Relaxed structures from a DFT study of BuNH2 adsorbed on α-cristobalite SiO2(101) with 4.9 single silanols per nm²

They can include metastable forms and reference structures, such as a clean host or a free molecule. Learned potentials proposed many of the starting structures, and made any amorphous part.

A slab (C4H27NO64Si32), relaxed in r2SCAN+rVV10 with the first 40 atoms held:
128
Lattice="12.8567 0 0 -2.0524 12.6918 0 0 0 29" pbc="T T F"
H 7.08 2.814 5
H 3.353 5.987 5
H -0.375 9.16 5
H 8.755 12.333 5
H 1.73 0.184 5.474
H 10.859 3.357 5.474
H 7.132 6.53 5.474
H 3.405 9.703 5.474
O 5.86 1.102 6.332
O 2.133 4.275 6.332
O 11.262 7.448 6.332
O 7.535 10.621 6.332
Si 6.589 2.542 6.355
Si 2.862 5.715 6.355
Si -0.866 8.888 6.355
Si 8.264 12.061 6.355
Si 2.254 0.294 6.843
O 9.267 0.518 6.773
Si 11.383 3.467 6.843
O 5.539 3.691 6.773
Si 7.656 6.64 6.843
O 1.812 6.864 6.773
Si 3.929 9.813 6.843
O 10.941 10.037 6.773
O 0 2.816 6.898
O 9.129 5.989 6.898
O 5.402 9.162 6.898
O 1.675 12.335 6.898
Si 5.232 0.017 7.345
O 2.383 1.84 7.29
Si 1.505 3.19 7.345
O 11.512 5.013 7.29
Si 10.634 6.363 7.345
O 7.785 8.186 7.29
Si 6.907 9.536 7.345
O 4.058 11.358 7.29
O 7.806 2.577 7.414
O 4.078 5.75 7.414
O 0.351 8.923 7.414
O 9.48 12.096 7.414
Si 1.645 8.065 7.848
Si 9.106 1.719 7.857
O 10.407 2.675 7.863
Si 5.377 4.894 7.857
O 6.682 5.846 7.864
O 2.954 9.013 7.866
Si 10.782 11.238 7.85
O -0.775 12.197 7.863
O 5.259 0.65 8.827
O 1.535 3.837 8.819
O 10.64 7.002 8.827
O 6.947 10.15 8.833
O 1.384 7.495 9.335
O 10.614 10.659 9.349
O 8.93 1.154 9.363
O 5.179 4.355 9.369
O 0.053 2.168 10.199
Si 0.851 3.578 10.25
O 1.766 11.65 10.233
Si 4.597 0.381 10.269
O 9.2 5.335 10.255
Si 9.985 6.753 10.276
O 5.465 8.519 10.277
Si 6.271 9.926 10.277
O 3.571 1.585 10.604
O -0.167 4.781 10.59
O 8.969 7.956 10.636
O 5.27 11.156 10.566
Si 9.381 1.357 10.907
Si 5.635 4.545 10.914
Si 1.908 7.663 10.855
Si 11.087 10.887 10.882
O 3.378 7.02 10.976
O 7.111 3.94 11.143
O 10.863 0.767 11.177
O -0.305 10.272 11.159
O -1.658 12.457 11.239
O 9.477 2.921 11.3
O 2.06 9.22 11.269
O 5.744 0.388 11.405
Si 12.419 1.141 11.359
O 2.005 3.572 11.383
Si 8.657 4.309 11.393
O 5.736 6.099 11.355
O 11.155 6.768 11.392
Si 4.88 7.468 11.371
O 7.429 9.934 11.411
Si 1.253 10.617 11.381
Si 3.33 2.715 11.74
Si -0.392 5.892 11.748
O 8.339 0.553 11.848
O 4.591 3.72 11.837
O 0.886 6.881 11.836
Si 8.775 9.1 11.768
O 10.016 10.133 11.825
Si 5.021 12.222 11.773
O -0.162 1.842 12.808
O 1.513 11.298 12.841
O 8.849 5.007 12.854
O 4.99 8.118 12.855
H 4.701 9.033 12.961
H 0.756 1.809 13.114
O 4.72 11.442 13.145
O 2.968 1.992 13.157
H 9.751 5.02 13.202
O -0.736 5.152 13.158
O 8.611 8.445 13.246
H 2.43 11.276 13.152
H 3.352 1.123 13.319
H -0.404 4.254 13.274
H 8.414 7.503 13.289
H 7.934 11.842 13.484
H 5.512 11.082 13.762
H 10.359 1.574 13.915
H 7.059 9.734 14.216
C 7.695 11.67 14.537
N 6.675 10.602 14.586
H 8.249 0.501 14.693
C 10.165 1.43 14.981
H 8.621 11.361 15.035
H 8.689 3.013 15.103
C 9.211 0.258 15.155
H 11.136 1.186 15.427
H 10.335 3.545 15.448
H 6.411 10.421 15.549
C 9.628 2.722 15.579
H 9.015 0.094 16.223
H 9.441 2.616 16.651

A slab (C4H27NO64Si32), relaxed in r2SCAN+rVV10 with the first 40 atoms held:
128
Lattice="12.8567 0 0 -2.0524 12.6918 0 0 0 29" pbc="T T F"
H 7.08 2.814 5
H 3.353 5.987 5
H -0.375 9.16 5
H 8.755 12.333 5
H 1.73 0.184 5.474
H 10.859 3.357 5.474
H 7.132 6.53 5.474
H 3.405 9.703 5.474
O 5.86 1.102 6.332
O 2.133 4.275 6.332
O 11.262 7.448 6.332
O 7.535 10.621 6.332
Si 6.589 2.542 6.355
Si 2.862 5.715 6.355
Si -0.866 8.888 6.355
Si 8.264 12.061 6.355
Si 2.254 0.294 6.843
O 9.267 0.518 6.773
Si 11.383 3.467 6.843
O 5.539 3.691 6.773
Si 7.656 6.64 6.843
O 1.812 6.864 6.773
Si 3.929 9.813 6.843
O 10.941 10.037 6.773
O 0 2.816 6.898
O 9.129 5.989 6.898
O 5.402 9.162 6.898
O 1.675 12.335 6.898
Si 5.232 0.017 7.345
O 2.383 1.84 7.29
Si 1.505 3.19 7.345
O 11.512 5.013 7.29
Si 10.634 6.363 7.345
O 7.785 8.186 7.29
Si 6.907 9.536 7.345
O 4.058 11.358 7.29
O 7.806 2.577 7.414
O 4.078 5.75 7.414
O 0.351 8.923 7.414
O 9.48 12.096 7.414
Si 1.645 8.065 7.849
Si 9.105 1.719 7.856
O 10.408 2.674 7.864
Si 5.377 4.894 7.858
O 6.682 5.846 7.864
O 2.954 9.013 7.866
Si 10.782 11.239 7.851
O -0.774 12.196 7.863
O 5.26 0.64 8.833
O 1.536 3.835 8.821
O 10.656 7.003 8.824
O 6.942 10.15 8.834
O 1.384 7.497 9.337
O 8.917 1.156 9.36
O 5.18 4.356 9.37
O 10.608 10.672 9.355
O 0.068 2.15 10.196
O 9.204 5.326 10.232
O 1.764 11.643 10.242
Si 4.601 0.371 10.277
Si 0.856 3.567 10.252
Si 9.989 6.744 10.263
O 5.456 8.515 10.271
Si 6.268 9.919 10.278
O 3.578 1.577 10.612
O -0.17 4.764 10.593
O 8.968 7.948 10.603
O 5.274 11.149 10.583
Si 9.377 1.358 10.901
Si 5.635 4.546 10.916
Si 1.902 7.659 10.859
Si 11.076 10.883 10.891
O 3.372 7.018 10.982
O 10.857 0.761 11.148
O 7.114 3.946 11.143
O -0.314 10.27 11.16
O 9.48 2.922 11.294
O 2.049 9.215 11.282
O -1.675 12.449 11.279
O 5.744 0.369 11.418
Si 12.406 1.14 11.359
O 2.009 3.565 11.385
Si 8.662 4.31 11.382
O 5.731 6.1 11.359
O 11.15 6.758 11.388
Si 4.875 7.469 11.373
O 7.428 9.912 11.41
Si 1.243 10.613 11.388
Si 3.334 2.709 11.746
Si -0.398 5.88 11.746
O 8.342 0.559 11.849
O 4.594 3.717 11.838
O 0.878 6.871 11.834
Si 8.771 9.07 11.753
O 10.01 10.107 11.827
Si 5.033 12.221 11.787
O -0.215 1.872 12.801
O 8.867 5.026 12.834
O 4.986 8.126 12.854
O 1.488 11.293 12.851
H 4.71 9.045 12.956
H 0.687 1.817 13.148
O 2.977 1.99 13.166
H 9.775 5.049 13.166
O -0.745 5.143 13.156
H 8.439 7.424 13.228
O 8.609 8.373 13.211
H 2.399 11.265 13.178
O 4.761 11.45 13.171
H 3.356 1.119 13.323
H -0.444 4.233 13.258
H 8.161 11.581 13.402
H 5.571 11.119 13.764
H 10.553 11.972 13.929
H 7.022 9.674 14.263
C 7.918 11.504 14.466
N 6.754 10.603 14.586
H 7.602 12.503 14.78
H 9.387 10.026 14.965
C 10.35 11.948 15.004
H 12.163 0.286 15.29
C 9.142 11.054 15.25
H -0.985 10.466 15.427
H -0.409 12.127 15.547
H 6.498 10.503 15.563
C -1.262 11.474 15.742
H 8.903 11.038 16.322
H -1.427 11.454 16.822

A slab (C4H27NO64Si32), relaxed in r2SCAN+rVV10 with the first 40 atoms held:
128
Lattice="12.8567 0 0 -2.0524 12.6918 0 0 0 29" pbc="T T F"
H 7.08 2.814 5
H 3.353 5.987 5
H -0.375 9.16 5
H 8.755 12.333 5
H 1.73 0.184 5.474
H 10.859 3.357 5.474
H 7.132 6.53 5.474
H 3.405 9.703 5.474
O 5.86 1.102 6.332
O 2.133 4.275 6.332
O 11.262 7.448 6.332
O 7.535 10.621 6.332
Si 6.589 2.542 6.355
Si 2.862 5.715 6.355
Si -0.866 8.888 6.355
Si 8.264 12.061 6.355
Si 2.254 0.294 6.843
O 9.267 0.518 6.773
Si 11.383 3.467 6.843
O 5.539 3.691 6.773
Si 7.656 6.64 6.843
O 1.812 6.864 6.773
Si 3.929 9.813 6.843
O 10.941 10.037 6.773
O 0 2.816 6.898
O 9.129 5.989 6.898
O 5.402 9.162 6.898
O 1.675 12.335 6.898
Si 5.232 0.017 7.345
O 2.383 1.84 7.29
Si 1.505 3.19 7.345
O 11.512 5.013 7.29
Si 10.634 6.363 7.345
O 7.785 8.186 7.29
Si 6.907 9.536 7.345
O 4.058 11.358 7.29
O 7.806 2.577 7.414
O 4.078 5.75 7.414
O 0.351 8.923 7.414
O 9.48 12.096 7.414
Si 10.774 11.238 7.849
Si 9.108 1.72 7.852
O 10.408 2.677 7.864
Si 5.378 4.892 7.856
O 6.68 5.847 7.863
Si 1.65 8.067 7.858
O 2.955 9.019 7.864
O -0.774 12.186 7.866
O 5.267 0.631 8.834
O 1.532 3.814 8.832
O 10.665 7.008 8.82
O 6.929 10.176 8.824
O 10.512 10.67 9.337
O 8.934 1.153 9.355
O 5.19 4.329 9.36
O 1.453 7.529 9.37
O 0.088 2.125 10.242
O 9.196 5.324 10.197
O 5.476 8.5 10.232
Si 4.593 0.4 10.278
Si 0.872 3.545 10.276
Si 9.984 6.741 10.252
Si 6.261 9.918 10.263
O 1.728 11.689 10.271
O 3.598 1.631 10.583
O -0.151 4.751 10.611
O 8.959 7.938 10.592
O 5.24 11.122 10.602
Si 9.401 1.365 10.892
Si 5.648 4.532 10.901
Si 1.907 7.719 10.916
Si 11.031 10.832 10.859
O -0.356 10.191 10.982
O 7.129 3.934 11.149
O 3.386 7.119 11.144
O 10.867 0.753 11.164
O 9.506 2.931 11.279
O 5.752 6.096 11.294
O -1.679 12.389 11.281
O 5.753 0.393 11.41
Si 12.425 1.095 11.389
O 2.015 3.544 11.417
Si 8.678 4.314 11.36
O 11.138 6.739 11.384
Si 4.934 7.484 11.382
O 2.003 9.273 11.359
O 7.422 9.931 11.388
Si 1.147 10.642 11.372
Si -0.394 5.883 11.746
Si 8.731 9.054 11.746
O 8.335 0.59 11.827
Si 3.356 2.703 11.786
O 4.613 3.733 11.849
O 0.866 6.89 11.838
O 10.007 10.045 11.834
Si 5.043 12.244 11.753
O 8.913 5.046 12.802
O 5.139 8.199 12.834
O -0.184 1.775 12.851
O 1.259 11.299 12.853
H 0.979 12.217 12.956
H 9.816 4.99 13.148
H 0.728 1.75 13.175
O 3.081 1.932 13.169
O -0.752 5.163 13.165
H 6.047 8.223 13.166
O 8.384 8.317 13.155
H 4.711 10.598 13.229
O 4.881 11.548 13.211
H -0.373 4.291 13.322
H 8.685 7.406 13.258
H 6.478 2.062 13.404
H 3.89 1.599 13.764
H 8.868 2.459 13.937
H 5.341 0.154 14.263
C 6.233 1.986 14.467
N 5.071 1.082 14.585
H 5.914 2.984 14.78
H 7.704 0.511 14.97
C 8.662 2.436 15.011
C 7.455 1.539 15.255
H 8.418 3.466 15.294
H 10.186 0.959 15.441
H 4.814 0.981 15.563
H 10.757 2.621 15.56
C 9.905 1.967 15.754
H 7.215 1.522 16.325
H 9.736 1.948 16.833

A slab (C4H27NO64Si32), relaxed in r2SCAN+rVV10 with the first 40 atoms held:
128
Lattice="12.8567 0 0 -2.0524 12.6918 0 0 0 29" pbc="T T F"
H 7.08 2.814 5
H 3.353 5.987 5
H -0.375 9.16 5
H 8.755 12.333 5
H 1.73 0.184 5.474
H 10.859 3.357 5.474
H 7.132 6.53 5.474
H 3.405 9.703 5.474
O 5.86 1.102 6.332
O 2.133 4.275 6.332
O 11.262 7.448 6.332
O 7.535 10.621 6.332
Si 6.589 2.542 6.355
Si 2.862 5.715 6.355
Si -0.866 8.888 6.355
Si 8.264 12.061 6.355
Si 2.254 0.294 6.843
O 9.267 0.518 6.773
Si 11.383 3.467 6.843
O 5.539 3.691 6.773
Si 7.656 6.64 6.843
O 1.812 6.864 6.773
Si 3.929 9.813 6.843
O 10.941 10.037 6.773
O 0 2.816 6.898
O 9.129 5.989 6.898
O 5.402 9.162 6.898
O 1.675 12.335 6.898
Si 5.232 0.017 7.345
O 2.383 1.84 7.29
Si 1.505 3.19 7.345
O 11.512 5.013 7.29
Si 10.634 6.363 7.345
O 7.785 8.186 7.29
Si 6.907 9.536 7.345
O 4.058 11.358 7.29
O 7.806 2.577 7.414
O 4.078 5.75 7.414
O 0.351 8.923 7.414
O 9.48 12.096 7.414
Si 10.774 11.238 7.848
Si 9.108 1.72 7.852
O 10.408 2.677 7.864
Si 5.378 4.892 7.856
O 6.68 5.847 7.863
Si 1.65 8.067 7.858
O 2.955 9.019 7.864
O -0.774 12.186 7.866
O 5.268 0.631 8.834
O 1.531 3.817 8.831
O 10.664 7.008 8.82
O 6.926 10.176 8.824
O 10.512 10.669 9.335
O 8.936 1.151 9.355
O 5.19 4.329 9.36
O 1.454 7.529 9.37
O 0.091 2.126 10.239
O 9.195 5.326 10.198
O 5.476 8.502 10.237
Si 4.594 0.402 10.279
Si 0.872 3.548 10.275
Si 9.983 6.742 10.252
Si 6.261 9.919 10.265
O 1.732 11.689 10.273
O 3.598 1.632 10.581
O -0.153 4.752 10.612
O 8.959 7.939 10.593
O 5.242 11.124 10.608
Si 9.405 1.365 10.891
Si 5.649 4.53 10.901
Si 1.909 7.719 10.916
Si 11.033 10.832 10.856
O -0.353 10.19 10.977
O 7.129 3.932 11.149
O 3.387 7.118 11.146
O 10.872 0.753 11.163
O 9.511 2.931 11.275
O 5.753 6.094 11.293
O -1.675 12.388 11.277
O 5.755 0.399 11.411
Si 12.43 1.095 11.387
O 2.017 3.55 11.412
Si 8.679 4.311 11.357
O 11.137 6.74 11.385
Si 4.935 7.483 11.384
O 2.005 9.273 11.359
O 7.424 9.934 11.388
Si 1.148 10.641 11.371
Si -0.395 5.884 11.746
Si 8.733 9.056 11.747
O 8.337 0.595 11.829
Si 3.354 2.704 11.784
O 0.866 6.89 11.838
O 10.01 10.045 11.834
Si 5.046 12.25 11.756
O 4.614 3.731 11.85
O -0.172 1.774 12.848
O 8.915 5.034 12.803
O 5.141 8.194 12.838
O 1.256 11.296 12.853
H 0.969 12.212 12.956
H 9.821 4.989 13.143
H 0.743 1.754 13.164
O 3.069 1.934 13.165
O -0.755 5.167 13.166
H 6.05 8.22 13.168
O 8.384 8.322 13.157
H 4.713 10.61 13.238
O 4.882 11.559 13.217
H -0.373 4.298 13.329
H 8.692 7.414 13.267
H 6.461 2.113 13.48
H 3.875 1.579 13.756
H 5.347 0.144 14.23
H 8.859 2.572 14.184
C 6.175 1.996 14.53
N 5.039 1.052 14.576
H 5.804 2.969 14.86
H 7.661 0.547 15.027
C 8.576 2.486 15.239
H 7.573 4.422 15.272
C 7.375 1.55 15.354
H 4.756 0.909 15.541
H 9.428 2.021 15.743
C 8.336 3.873 15.825
H 9.246 4.474 15.799
H 7.075 1.469 16.407
H 8.016 3.803 16.868

A slab (H16O64Si32), relaxed in r2SCAN+rVV10 with the first 40 atoms held:
112
Lattice="12.8567 0 0 -2.0524 12.6918 0 0 0 25" pbc="T T F"
H 7.08 2.814 5
H 3.353 5.987 5
H -0.375 9.16 5
H 8.755 12.333 5
H 1.73 0.184 5.474
H 10.859 3.357 5.474
H 7.132 6.53 5.474
H 3.405 9.703 5.474
O 5.86 1.102 6.332
O 2.133 4.275 6.332
O 11.262 7.448 6.332
O 7.535 10.621 6.332
Si 6.589 2.542 6.355
Si 2.862 5.715 6.355
Si -0.866 8.888 6.355
Si 8.264 12.061 6.355
Si 2.254 0.294 6.843
O 9.267 0.518 6.773
Si 11.383 3.467 6.843
O 5.539 3.691 6.773
Si 7.656 6.64 6.843
O 1.812 6.864 6.773
Si 3.929 9.813 6.843
O 10.941 10.037 6.773
O 0 2.816 6.898
O 9.129 5.989 6.898
O 5.402 9.162 6.898
O 1.675 12.335 6.898
Si 5.232 0.017 7.345
O 2.383 1.84 7.29
Si 1.505 3.19 7.345
O 11.512 5.013 7.29
Si 10.634 6.363 7.345
O 7.785 8.186 7.29
Si 6.907 9.536 7.345
O 4.058 11.358 7.29
O 7.806 2.577 7.414
O 4.078 5.75 7.414
O 0.351 8.923 7.414
O 9.48 12.096 7.414
Si 10.78 11.239 7.849
Si 9.107 1.719 7.85
O 10.408 2.675 7.864
Si 5.376 4.892 7.856
O 6.679 5.846 7.864
Si 1.647 8.065 7.851
O 2.954 9.017 7.865
O -0.773 12.193 7.863
O 5.272 0.641 8.833
O 1.541 3.839 8.819
O 10.637 7.003 8.826
O 6.933 10.155 8.835
O 8.928 1.138 9.348
O 1.418 7.508 9.349
O 10.585 10.668 9.345
O 5.174 4.324 9.356
O 0.096 2.157 10.211
O 1.791 11.629 10.231
Si 4.612 0.363 10.273
Si 0.876 3.576 10.258
O 9.202 5.355 10.276
Si 9.993 6.769 10.287
O 5.484 8.498 10.284
Si 6.29 9.903 10.288
O 3.584 1.556 10.619
O -0.145 4.771 10.607
O 8.989 7.98 10.645
O 5.266 11.115 10.617
Si 9.428 1.365 10.872
Si 5.661 4.499 10.893
Si 1.933 7.663 10.875
Si 11.089 10.878 10.869
O 3.404 7.025 11.021
O 10.895 0.745 11.119
O 7.137 3.883 11.091
O -0.301 10.236 11.075
O 9.533 2.928 11.243
O -1.621 12.444 11.242
O 5.766 6.055 11.317
O 2.075 9.22 11.311
O 5.765 0.361 11.412
Si 12.444 1.123 11.356
O 2.042 3.572 11.38
Si 8.671 4.29 11.382
O 11.179 6.773 11.384
Si 4.927 7.43 11.376
O 7.442 9.926 11.417
Si 1.237 10.601 11.361
Si 3.35 2.696 11.749
Si 5.078 12.254 11.748
O 8.38 0.58 11.832
O 4.628 3.681 11.835
Si -0.377 5.893 11.757
O 0.905 6.877 11.843
Si 8.794 9.11 11.8
O 10.042 10.134 11.838
O -0.195 1.816 12.816
O 1.406 11.317 12.821
O 8.8 4.917 12.871
O 5.122 8.03 12.873
H 4.929 8.96 13.028
H 0.709 1.784 13.16
O 2.988 1.975 13.165
H 9.688 5.094 13.205
O -0.72 5.171 13.172
O 4.865 11.5 13.186
H 3.309 1.074 13.287
H -0.422 4.263 13.292
O 8.684 8.473 13.278
H 2.239 11.161 13.278
H 8.006 7.808 13.431
H 5.475 11.721 13.893
